Relaxed structures from a DFT study of Co(iPr-amd)2 adsorbed on Si-terminated CoSi2(111) precovered with 5.4 Cl per nm²

They can include metastable forms and reference structures, such as a clean host or a free molecule. Learned potentials proposed many of the starting structures, and made any amorphous part.

A slab (C16Cl8Co49H34N4Si96, net moment 1.6 μB), relaxed in rev-vdW-DF2 with the first 72 atoms held:
207
Lattice="13.1029 0 0 -6.5515 11.3475 0 0 0 32.5" pbc="T T F"
Si 4.368 0 6
Si 10.919 0 6
Si 1.092 1.891 6
Si 7.643 1.891 6
Si -2.184 3.783 6
Si 4.368 3.783 6
Si 1.092 5.674 6
Si 7.643 5.674 6
Si -2.184 7.565 6
Si 4.368 7.565 6
Si -5.46 9.456 6
Si 1.092 9.456 6
Co 2.184 0 6.772
Co 8.735 0 6.772
Co -1.092 1.891 6.772
Co 5.46 1.891 6.772
Co 2.184 3.783 6.772
Co 8.735 3.783 6.772
Co -1.092 5.674 6.772
Co 5.459 5.674 6.772
Co -4.368 7.565 6.772
Co 2.184 7.565 6.772
Co -1.092 9.456 6.772
Co 5.459 9.456 6.772
Si 0 0 7.544
Si 6.551 0 7.544
Si 3.276 1.891 7.544
Si 9.827 1.891 7.544
Si 0 3.783 7.544
Si 6.551 3.783 7.544
Si -3.276 5.674 7.544
Si 3.276 5.674 7.544
Si 0 7.565 7.544
Si 6.551 7.565 7.544
Si -3.276 9.456 7.544
Si 3.276 9.456 7.544
Si 2.184 0 9.088
Si 8.735 0 9.088
Si -1.092 1.891 9.088
Si 5.46 1.891 9.088
Si 2.184 3.783 9.088
Si 8.735 3.783 9.088
Si -1.092 5.674 9.088
Si 5.459 5.674 9.088
Si -4.368 7.565 9.088
Si 2.184 7.565 9.088
Si -1.092 9.456 9.088
Si 5.459 9.456 9.088
Co 0 0 9.861
Co 6.551 0 9.861
Co 3.276 1.891 9.861
Co 9.827 1.891 9.861
Co 0 3.783 9.861
Co 6.551 3.783 9.861
Co -3.276 5.674 9.861
Co 3.276 5.674 9.861
Co 0 7.565 9.861
Co 6.551 7.565 9.861
Co -3.276 9.456 9.861
Co 3.276 9.456 9.861
Si 4.368 0 10.633
Si 10.919 0 10.633
Si 1.092 1.891 10.633
Si 7.643 1.891 10.633
Si -2.184 3.783 10.633
Si 4.368 3.783 10.633
Si 1.092 5.674 10.633
Si 7.643 5.674 10.633
Si -2.184 7.565 10.633
Si 4.368 7.565 10.633
Si -5.46 9.456 10.633
Si 1.092 9.456 10.633
Si -0.005 0.022 12.165
Si 9.873 1.84 12.169
Si 3.258 1.914 12.171
Si 0.041 3.717 12.174
Si 6.526 3.809 12.171
Si 3.307 5.599 12.167
Si -3.292 5.711 12.176
Si 6.572 7.492 12.162
Si -0.017 7.595 12.18
Si -3.242 9.405 12.161
Si 3.251 9.479 12.185
Si 0.026 11.29 12.164
Co 7.669 1.865 12.866
Co -2.16 3.768 12.879
Co 1.106 5.638 12.88
Co 4.374 7.521 12.891
Co 7.659 9.41 12.875
Co -2.169 11.318 12.889
Co 1.102 1.869 13.135
Co 7.64 5.645 13.138
Co -2.169 7.574 13.123
Co 1.079 9.451 13.135
Co 4.394 11.34 13.102
Co 4.369 3.755 13.16
Si 5.501 1.829 13.496
Si 8.771 3.731 13.497
Si -1.064 5.633 13.527
Si 2.209 7.507 13.525
Si 5.485 9.393 13.499
Si -4.334 11.284 13.505
Si 8.714 0.051 13.726
Si 8.707 7.597 13.713
Si -1.118 1.96 13.767
Si 2.15 3.833 13.765
Si 5.42 5.716 13.757
Si -1.133 9.532 13.815
Si 4.23 0.219 15.21
Si 7.5 2.129 15.171
Si -2.328 4.044 15.186
Si 0.947 5.917 15.17
Si 4.216 7.82 15.198
Si 7.45 9.719 15.165
Si 10.741 0.392 15.389
Si 0.878 2.233 15.436
Si -2.399 7.927 15.407
Si 0.854 9.841 15.432
Si 4.144 4.121 15.476
Si 7.429 6.027 15.454
Co 1.992 0.314 15.694
Co 5.267 2.197 15.67
Co 8.542 4.099 15.681
Co -1.279 6.009 15.741
Co 1.984 7.902 15.732
Co 5.261 9.802 15.694
Co 8.572 0.331 16.018
Co 5.255 6.003 16.038
Co -4.566 7.907 15.98
Co -1.288 2.244 16.099
Co 1.972 4.111 16.064
Co -1.271 9.778 16.193
Si -0.118 7.785 16.527
Si 3.137 9.719 16.477
Si 3.134 2.122 16.64
Si 9.588 2.303 16.634
Si 6.407 4.003 16.582
Si 9.676 5.922 16.614
Si -3.591 9.858 16.605
Si -0.144 0.249 16.664
Si 6.35 0.463 16.723
Si -0.234 4.194 16.662
Si 3.012 6.096 16.707
Si 6.306 8.006 16.674
Cl -2.459 9.744 18.439
Cl 3.135 2.124 18.74
Cl 6.373 4.161 18.669
Cl 9.706 5.811 18.727
Cl 12.955 0.236 18.778
Cl 6.606 0.59 18.817
Cl 3.087 6.15 18.817
Cl 6.429 7.966 18.778
H 2.931 10.766 19.061
H -0.311 7.71 19.322
H 3.981 9.34 19.334
H 2.219 9.246 19.635
C 3.106 9.893 19.709
H 9.955 1.618 19.938
H 0.396 6.195 19.932
C -0.225 7.06 20.209
H -1.23 6.693 20.449
H -3.878 10.998 20.511
H 9.382 3.002 20.894
C 9.7 1.957 20.955
H 5.095 2.517 21.019
H 1.456 8.056 21.022
H 7.443 3.336 21.057
H -3.143 8.287 21.08
C 3.351 10.361 21.148
H 4.199 11.068 21.114
C 0.437 7.824 21.359
C 8.639 1.071 21.543
H 10.623 1.906 21.553
N -0.177 9.126 21.611
C -4.072 11.072 21.59
H 1.738 0.526 21.732
H 4.646 8.713 21.69
N 2.196 11.088 21.666
H 5.28 4.103 21.794
Co 0.303 10.939 21.822
C 5.518 3.033 21.892
C -1.47 9.379 21.865
H -4.532 10.136 21.932
N 7.418 1.439 21.951
C 7.024 2.85 21.956
C -2.564 8.363 22.015
N -1.595 10.707 21.968
H 3.972 1.135 22.077
C 3.762 9.231 22.092
H -2.158 7.375 22.244
H 2.962 8.491 22.22
C 3.756 0.099 22.357
H 1.2 6.093 22.419
C 0.58 6.977 22.631
H 5.043 2.662 22.813
H -3.254 8.653 22.816
H -0.39 6.623 23.008
H 4.009 9.634 23.085
H 8.699 3.443 23.24
C 7.604 3.537 23.2
H 7.348 4.607 23.197
H 1.065 7.558 23.429
C 3.56 0.071 23.878
H 7.19 3.079 24.111
H 2.729 0.732 24.168
H -3.224 10.405 24.238
H 4.472 0.412 24.391

A slab (C16Cl8Co49H34N4Si96, net moment 1.4 μB), relaxed in rev-vdW-DF2 with the first 72 atoms held:
207
Lattice="13.1029 0 0 -6.5515 11.3475 0 0 0 32.5" pbc="T T F"
Si 4.368 0 6
Si 10.919 0 6
Si 1.092 1.891 6
Si 7.643 1.891 6
Si -2.184 3.783 6
Si 4.368 3.783 6
Si 1.092 5.674 6
Si 7.643 5.674 6
Si -2.184 7.565 6
Si 4.368 7.565 6
Si -5.46 9.456 6
Si 1.092 9.456 6
Co 2.184 0 6.772
Co 8.735 0 6.772
Co -1.092 1.891 6.772
Co 5.46 1.891 6.772
Co 2.184 3.783 6.772
Co 8.735 3.783 6.772
Co -1.092 5.674 6.772
Co 5.459 5.674 6.772
Co -4.368 7.565 6.772
Co 2.184 7.565 6.772
Co -1.092 9.456 6.772
Co 5.459 9.456 6.772
Si 0 0 7.544
Si 6.551 0 7.544
Si 3.276 1.891 7.544
Si 9.827 1.891 7.544
Si 0 3.783 7.544
Si 6.551 3.783 7.544
Si -3.276 5.674 7.544
Si 3.276 5.674 7.544
Si 0 7.565 7.544
Si 6.551 7.565 7.544
Si -3.276 9.456 7.544
Si 3.276 9.456 7.544
Si 2.184 0 9.088
Si 8.735 0 9.088
Si -1.092 1.891 9.088
Si 5.46 1.891 9.088
Si 2.184 3.783 9.088
Si 8.735 3.783 9.088
Si -1.092 5.674 9.088
Si 5.459 5.674 9.088
Si -4.368 7.565 9.088
Si 2.184 7.565 9.088
Si -1.092 9.456 9.088
Si 5.459 9.456 9.088
Co 0 0 9.861
Co 6.551 0 9.861
Co 3.276 1.891 9.861
Co 9.827 1.891 9.861
Co 0 3.783 9.861
Co 6.551 3.783 9.861
Co -3.276 5.674 9.861
Co 3.276 5.674 9.861
Co 0 7.565 9.861
Co 6.551 7.565 9.861
Co -3.276 9.456 9.861
Co 3.276 9.456 9.861
Si 4.368 0 10.633
Si 10.919 0 10.633
Si 1.092 1.891 10.633
Si 7.643 1.891 10.633
Si -2.184 3.783 10.633
Si 4.368 3.783 10.633
Si 1.092 5.674 10.633
Si 7.643 5.674 10.633
Si -2.184 7.565 10.633
Si 4.368 7.565 10.633
Si -5.46 9.456 10.633
Si 1.092 9.456 10.633
Si 3.269 1.869 12.174
Si 9.828 1.884 12.178
Si 0.01 3.78 12.171
Si 6.563 3.791 12.162
Si -3.264 5.677 12.177
Si 3.285 5.679 12.173
Si -0.016 7.572 12.175
Si 6.546 7.587 12.173
Si -3.288 9.472 12.177
Si 3.27 9.466 12.178
Si -6.546 11.336 12.172
Si -0.013 11.34 12.175
Co 7.631 1.897 12.929
Co -2.174 3.772 12.933
Co 4.377 3.761 12.915
Co 1.102 5.691 12.926
Co 7.658 5.696 12.941
Co 4.368 0.003 12.996
Co 10.936 0.001 12.962
Co 1.086 1.88 12.959
Co -2.201 7.582 12.959
Co 4.358 7.585 12.974
Co 1.08 9.444 12.958
Co 7.639 9.461 13.002
Si 5.465 5.678 13.617
Si 2.181 0.001 13.744
Si 8.725 0.003 13.658
Si -1.087 1.896 13.732
Si 5.465 1.893 13.731
Si 2.193 3.783 13.654
Si 8.746 3.789 13.675
Si -1.09 5.676 13.667
Si -4.371 7.579 13.741
Si 2.184 7.575 13.739
Si -1.099 9.459 13.738
Si 5.454 9.456 13.751
Si 10.934 0.049 15.243
Si 1.088 1.935 15.237
Si 7.639 1.937 15.207
Si -2.172 3.767 15.221
Si 4.378 3.773 15.186
Si 1.115 5.704 15.2
Si 7.655 5.713 15.229
Si -2.201 7.554 15.245
Si 1.086 9.452 15.24
Si 4.402 0.053 15.286
Si 4.348 7.564 15.284
Si 7.622 9.433 15.299
Co 8.742 0.025 15.945
Co 5.44 5.638 15.872
Co 2.176 3.796 15.952
Co 8.741 3.797 15.979
Co -1.094 5.663 15.967
Co -1.092 1.904 16.101
Co 5.461 1.9 16.111
Co 2.156 7.546 16.109
Co 8.709 7.534 16.099
Co -1.091 9.439 16.076
Co 5.428 9.418 16.092
Co -4.382 11.346 16.066
Si 13.088 0.003 16.547
Si -3.27 9.455 16.535
Si 6.631 0.021 16.615
Si 9.745 1.894 16.62
Si 3.249 1.971 16.602
Si 6.604 3.872 16.612
Si 3.297 5.598 16.592
Si 9.852 5.598 16.626
Si -0.052 7.478 16.598
Si 3.236 9.534 16.597
Si 0.053 3.882 16.666
Si 6.485 7.439 16.732
Cl 2.629 0.828 18.368
Cl -0.663 2.695 18.388
Cl 5.905 2.736 18.364
Cl 2.645 8.421 18.373
Cl -3.792 8.49 18.389
Cl -0.593 10.28 18.388
Cl 5.912 10.393 18.386
Cl 6.333 7.037 18.832
H -1.554 6.805 19.209
H 2.54 11.162 19.415
H 1.775 5.746 19.473
H -2.132 5.26 19.877
H 3.428 5.684 20.123
C -1.523 6.152 20.092
H -0.483 5.828 20.233
H 9.531 1.29 20.313
C 2.382 5.409 20.327
C 8.968 0.345 20.37
H 4.755 0.935 20.362
H 2.323 4.309 20.37
H 7.899 0.585 20.477
H 4.687 8.67 20.723
H -3.725 10.035 20.923
H -3.112 7.145 21.097
C -2.06 6.888 21.317
H 3.979 10.599 21.331
C 4.635 1.117 21.439
H 4.446 7.056 21.401
N -1.325 8.127 21.532
C 2.921 10.84 21.538
H 4.839 2.182 21.629
C 1.856 6.02 21.634
N 1.749 7.476 21.582
C 4.222 8.115 21.551
C 2.745 8.372 21.589
Co 0.434 8.848 21.62
N 2.183 9.586 21.625
H 3.586 0.928 21.705
H 0.818 5.673 21.748
C -1.874 9.326 21.747
N -0.868 10.212 21.813
C -3.342 9.616 21.867
H 6.619 0.658 22.036
H -3.913 8.707 22.09
C 5.616 0.256 22.244
H -2.575 5.074 22.407
H 4.694 8.449 22.488
C -2.036 6.018 22.578
H -3.531 10.348 22.661
H 10 1.178 22.81
H 3.686 5.72 22.828
C 9.425 0.241 22.874
C 2.609 5.511 22.873
H -1.001 5.78 22.865
H 2.485 4.421 22.956
H 8.391 0.489 23.151
H -2.506 6.541 23.425
H 3.299 10.973 23.681
C 5.394 0.373 23.758
H 2.205 5.976 23.784
H 4.396 0.011 24.05
H 5.477 1.423 24.077
H -0.408 11.129 24.304

A slab (C16Cl8Co49H34N4Si96, net moment 1.5 μB), relaxed in rev-vdW-DF2 with the first 72 atoms held:
207
Lattice="13.1029 0 0 -6.5515 11.3475 0 0 0 32.5" pbc="T T F"
Si 4.368 0 6
Si 10.919 0 6
Si 1.092 1.891 6
Si 7.643 1.891 6
Si -2.184 3.783 6
Si 4.368 3.783 6
Si 1.092 5.674 6
Si 7.643 5.674 6
Si -2.184 7.565 6
Si 4.368 7.565 6
Si -5.46 9.456 6
Si 1.092 9.456 6
Co 2.184 0 6.772
Co 8.735 0 6.772
Co -1.092 1.891 6.772
Co 5.46 1.891 6.772
Co 2.184 3.783 6.772
Co 8.735 3.783 6.772
Co -1.092 5.674 6.772
Co 5.459 5.674 6.772
Co -4.368 7.565 6.772
Co 2.184 7.565 6.772
Co -1.092 9.456 6.772
Co 5.459 9.456 6.772
Si 0 0 7.544
Si 6.551 0 7.544
Si 3.276 1.891 7.544
Si 9.827 1.891 7.544
Si 0 3.783 7.544
Si 6.551 3.783 7.544
Si -3.276 5.674 7.544
Si 3.276 5.674 7.544
Si 0 7.565 7.544
Si 6.551 7.565 7.544
Si -3.276 9.456 7.544
Si 3.276 9.456 7.544
Si 2.184 0 9.088
Si 8.735 0 9.088
Si -1.092 1.891 9.088
Si 5.46 1.891 9.088
Si 2.184 3.783 9.088
Si 8.735 3.783 9.088
Si -1.092 5.674 9.088
Si 5.459 5.674 9.088
Si -4.368 7.565 9.088
Si 2.184 7.565 9.088
Si -1.092 9.456 9.088
Si 5.459 9.456 9.088
Co 0 0 9.861
Co 6.551 0 9.861
Co 3.276 1.891 9.861
Co 9.827 1.891 9.861
Co 0 3.783 9.861
Co 6.551 3.783 9.861
Co -3.276 5.674 9.861
Co 3.276 5.674 9.861
Co 0 7.565 9.861
Co 6.551 7.565 9.861
Co -3.276 9.456 9.861
Co 3.276 9.456 9.861
Si 4.368 0 10.633
Si 10.919 0 10.633
Si 1.092 1.891 10.633
Si 7.643 1.891 10.633
Si -2.184 3.783 10.633
Si 4.368 3.783 10.633
Si 1.092 5.674 10.633
Si 7.643 5.674 10.633
Si -2.184 7.565 10.633
Si 4.368 7.565 10.633
Si -5.46 9.456 10.633
Si 1.092 9.456 10.633
Si 6.537 0.017 12.18
Si 3.258 1.871 12.177
Si 9.825 1.897 12.178
Si -0.006 3.761 12.174
Si 6.568 3.795 12.166
Si -3.258 5.668 12.183
Si 3.28 5.66 12.165
Si -0.007 7.576 12.175
Si 6.574 7.569 12.171
Si -3.277 9.475 12.176
Si 3.272 9.472 12.175
Si -6.538 11.338 12.175
Co 10.934 0.022 12.946
Co 4.377 3.758 12.918
Co 1.093 5.674 12.896
Co 4.365 7.566 12.911
Co 1.081 9.47 12.944
Co 4.358 0.009 12.999
Co 1.079 1.875 12.976
Co 7.639 1.915 12.958
Co 10.921 3.759 12.977
Co 7.675 5.679 12.986
Co -2.189 7.587 12.954
Co -5.439 9.46 12.998
Si 5.464 5.677 13.608
Si 5.457 9.454 13.633
Si 8.738 0.013 13.661
Si 5.462 1.896 13.731
Si 2.18 3.776 13.652
Si -1.087 5.671 13.658
Si 2.182 7.57 13.672
Si -1.093 9.472 13.737
Si 2.172 0.005 13.78
Si -1.085 1.88 13.778
Si 8.753 3.789 13.752
Si -4.354 7.574 13.75
Si 7.657 1.929 15.237
Si 4.362 3.791 15.189
Si 1.122 5.7 15.17
Si 4.341 7.521 15.212
Si -2.147 7.594 15.239
Si 1.089 9.437 15.235
Si 4.374 0.045 15.289
Si 1.069 1.905 15.275
Si -2.145 3.76 15.272
Si 7.684 5.71 15.283
Si 7.624 9.451 15.318
Si 4.397 11.336 15.254
Co 2.185 3.806 15.942
Co 5.459 5.644 15.863
Co -1.068 5.682 15.942
Co 5.422 9.395 15.889
Co 2.19 11.341 15.947
Co 2.182 7.567 15.996
Co 2.134 0 16.121
Co 5.454 1.881 16.084
Co 8.752 3.756 16.098
Co 8.744 7.536 16.086
Co -1.098 9.448 16.08
Co -1.074 1.861 16.169
Si 6.542 3.837 16.546
Si 6.626 0.008 16.593
Si 9.798 1.794 16.605
Si 3.249 1.977 16.59
Si -3.179 5.678 16.61
Si 3.277 5.667 16.617
Si 0.037 7.491 16.63
Si 3.268 9.441 16.625
Si -3.279 9.465 16.555
Si 0.066 3.899 16.666
Si 6.474 7.52 16.689
Si 6.452 11.197 16.781
Cl 2.687 0.847 18.359
Cl -0.615 2.786 18.41
Cl 5.934 2.766 18.351
Cl 9.196 4.623 18.389
Cl -3.79 8.454 18.388
Cl -0.573 10.264 18.372
Cl 6.256 7.166 18.782
Cl 6.232 10.848 18.878
H -1.399 7.055 19.195
H 8.974 0.081 19.276
H 2.032 6.402 19.421
H 9.38 1.671 19.973
H -1.66 5.472 19.961
H 3.685 6.273 20.056
C -1.21 6.465 20.102
C 8.866 0.716 20.168
H 2.568 4.896 20.209
C 2.638 5.995 20.245
H -0.124 6.343 20.2
H 4.597 9.054 20.247
H 7.794 0.921 20.303
H 4.62 1.216 20.37
H -3.652 10.261 20.889
H -2.875 7.337 21.106
H 3.978 11.177 21.162
C -1.805 7.164 21.322
C 4.34 8.73 21.268
C 9.468 0.026 21.394
C 4.541 1.404 21.448
H 4.648 7.688 21.371
N -1.162 8.454 21.522
C 2.875 8.909 21.517
H 4.704 2.48 21.619
C 2.123 6.513 21.595
N 1.935 7.962 21.622
Co 0.554 9.265 21.638
N 2.262 10.094 21.641
H 1.112 6.103 21.729
C -1.778 9.623 21.719
H 3.516 1.169 21.765
C -3.26 9.832 21.825
N -0.819 10.562 21.78
H 6.569 1.06 21.969
H -3.785 8.888 22.011
H 4.929 9.346 21.964
C 5.6 0.601 22.214
H -2.184 5.331 22.434
H 9.932 1.865 22.457
C 9.425 0.906 22.647
C -1.71 6.312 22.593
H -3.497 10.529 22.638
H 4.002 6.296 22.728
H 2.91 4.899 22.808
C 2.945 5.999 22.785
H 8.39 1.118 22.948
H -0.66 6.149 22.876
H -2.211 6.81 23.437
H 9.925 0.408 23.49
C 5.424 0.701 23.735
H 2.532 6.38 23.731
H 4.464 0.269 24.057
H 5.445 1.754 24.055
H 6.231 0.163 24.252
